Relaxed surfaces of CdIn2Se4 (I-4)

Miller indices refer to the conventional cell with roughly a = 5.9 Å, c = 11.7 Å. A slab's termination, or an adsorbate's site, needn't be the most stable one. Unless it was free, the lattice is the bulk crystal's, which may come from another functional.

A (100) slab (4 Cd, 8 In and 16 Se atoms), relaxed in r2SCAN+rVV10:
28
Lattice="5.8815 0 0 0 11.5645 0 0 0 26.4419" pbc="T T F"
Se 1.361 7.047 6.989
Se 4.446 10.254 7.123
In 0.017 8.59 8.416
Cd 2.625 6.257 9.007
In 3.289 11.089 9.15
Se 4.453 1.611 10.12
Se 1.374 4.202 10.164
Se 1.434 9.888 10.345
Se 4.431 7.477 10.384
In 5.853 5.769 11.704
Cd 0.028 0.063 11.757
In 2.922 2.906 11.8
Se 1.568 7.365 13.031
Se 4.261 10.008 13.107
Se 4.561 4.226 13.335
Se 1.372 1.583 13.411
In 0.019 8.689 14.642
Cd 2.913 5.845 14.685
In 2.969 11.551 14.738
Se 4.391 1.695 16.058
Se 1.507 4.105 16.097
Se 4.37 7.393 16.322
Se 1.567 9.984 16.278
In 5.533 5.307 17.292
Cd 0.316 0.475 17.435
In 2.924 2.808 18.026
Se 4.377 4.472 19.319
Se 1.58 1.265 19.453

A (100) slab (6 Cd, 12 In and 24 Se atoms), relaxed in r2SCAN+rVV10 with the first 18 atoms held:
42
Lattice="5.8815 0 0 0 11.5645 0 0 0 32.3234" pbc="T T F"
Se 1.571 7.374 13.071
Se 4.262 9.973 13.12
Se 4.561 4.19 13.322
Se 1.369 1.592 13.37
In 2.941 0 14.691
Cd 2.941 5.782 14.691
In 0 8.673 14.691
Se 4.512 1.592 16.012
Se 1.321 4.19 16.061
Se 4.31 7.374 16.311
Se 1.62 9.973 16.263
Cd 0 0 17.632
In 2.941 2.891 17.632
In 0 5.782 17.632
Se 1.571 7.374 18.953
Se 4.262 9.973 19.001
Se 4.561 4.19 19.204
Se 1.369 1.592 19.252
Se 1.361 7.034 6.986
Se 4.449 10.233 7.118
In 0.018 8.571 8.418
Cd 2.63 6.254 9.003
In 3.284 11.071 9.136
Se 4.459 1.589 10.099
Se 1.356 4.212 10.158
Se 1.435 9.874 10.345
Se 4.433 7.462 10.39
In 5.87 5.78 11.736
Cd 0.005 0.032 11.754
In 2.927 2.909 11.756
Cd 2.935 5.814 20.569
In 0.013 8.691 20.568
In 2.953 11.563 20.588
Se 4.39 1.68 21.934
Se 1.505 4.092 21.979
Se 4.363 7.371 22.224
Se 1.585 9.994 22.165
In 5.539 5.289 23.187
Cd 0.311 0.472 23.321
In 2.923 2.789 23.905
Se 4.374 4.451 25.205
Se 1.579 1.252 25.337
